Relaxed structures: Fd-3m La2Hf2O7(110) on F-43m YNiBi(110)

1 cell of La2Hf2O7(110) on 3 of YNiBi(110), with [1-10] along [1-1-2]; the film is strained by +3.7% and +3.7% in the plane and −2.3% along its normal. The learned potential PET-MAD placed the film on the substrate, for up to three pairs of terminations. DFT then relaxed up to 6 Å on each side of the interface, with the rest of the substrate held and the rest of the film rigid, and the same atoms of each slab alone.

The strained slab of Fd-3m La2Hf2O7(110) alone (20 Hf, 20 La and 70 O atoms), relaxed in r2SCAN+rVV10:
110
Lattice="4.5449 6.4275 0 -9.0898 6.4275 0 0 0 32" pbc="T T F"
O -0.209 0.632 6.556
O 2.282 4.427 6.583
La 0.068 3.672 6.79
Hf 2.455 6.501 6.889
O -2.53 2.115 7.11
O 0.248 6.083 7.1
O -1.508 4.445 8.501
La -7.98 6.594 8.493
O 1.037 2.663 8.558
O -5.6 7.316 8.556
La -5.669 9.76 8.586
O -3.538 10.689 8.631
Hf -3.191 3.131 8.699
O 2.978 6.068 8.683
Hf -0.861 6.493 8.745
O -0.426 8.495 8.783
O -4.314 4.53 9.759
O -2.52 7.018 9.846
La -2.111 9.785 10.125
O -2.329 2.23 10.203
O 0.285 5.949 10.225
Hf -4.609 6.608 10.208
La 0.121 3.251 10.55
Hf 2.405 6.479 10.584
O -0.161 0.601 10.79
O 2.549 4.438 10.803
O -6.529 5.977 10.79
O -4.702 8.642 10.772
O -3.8 6.057 12.211
O -1.106 8.939 12.227
O -1.185 4.16 12.324
Hf -7.87 6.483 12.289
La -1.287 6.546 12.302
O 1.585 7.114 12.312
O -7.482 8.64 12.281
Hf -5.578 9.726 12.293
La -3.4 3.299 12.362
O -3.849 10.894 12.369
O -0.176 0.604 13.802
O 2.523 4.428 13.802
O -6.549 6.028 13.801
O -4.708 8.63 13.804
La 0.045 3.314 14.135
Hf -4.502 6.532 14.139
Hf 2.319 6.529 14.136
La -2.227 9.741 14.137
O -2.435 2.204 14.473
O -4.29 4.431 14.475
O 0.266 6.027 14.472
O -2.449 7.032 14.475
O 1.21 2.492 15.99
Hf -3.363 3.316 15.991
O -1.517 4.422 15.996
O 3.05 6.014 15.991
La -7.91 6.528 15.991
Hf -1.089 6.528 15.99
O -5.235 7.046 15.99
O -0.663 8.637 15.989
La -5.637 9.744 15.991
O -3.391 10.568 15.991
O -2.435 2.203 17.511
O -4.294 4.428 17.509
O 0.268 6.028 17.508
O -2.449 7.031 17.509
La 0.045 3.314 17.844
Hf -4.498 6.529 17.843
Hf 2.316 6.532 17.846
La -2.227 9.741 17.843
O -0.177 0.604 18.182
O 2.528 4.431 18.182
O -6.551 6.027 18.179
O -4.708 8.631 18.18
La -3.364 3.316 19.698
O -1.119 4.14 19.698
O -3.768 6.014 19.698
Hf -7.906 6.528 19.697
La -1.093 6.528 19.698
O 1.582 7.046 19.698
O -7.48 8.637 19.696
O -1.063 8.92 19.698
Hf -5.636 9.743 19.698
O -3.789 10.849 19.703
O -0.178 0.631 21.192
O 2.506 4.422 21.189
O -6.536 6.024 21.18
O -4.75 8.627 21.206
Hf 2.405 6.46 21.445
La 0.137 3.206 21.456
Hf -4.589 6.579 21.707
O -2.342 2.212 21.799
O 0.289 5.964 21.799
La -2.159 9.78 21.771
O -4.292 4.481 22.101
O -2.507 7.024 22.092
O -0.456 8.51 23.237
Hf -3.21 3.121 23.301
O 3.018 6.028 23.316
Hf -0.886 6.505 23.263
O -3.534 10.666 23.315
O 1.048 2.646 23.448
O -5.518 7.255 23.428
La -5.627 9.679 23.411
O -1.559 4.468 23.517
La -7.943 6.552 23.533
O -2.52 2.07 24.861
O 0.264 6.06 24.878
Hf 2.476 6.471 25.107
La 0.093 3.692 25.205
O -0.175 0.568 25.449
O 2.282 4.399 25.429
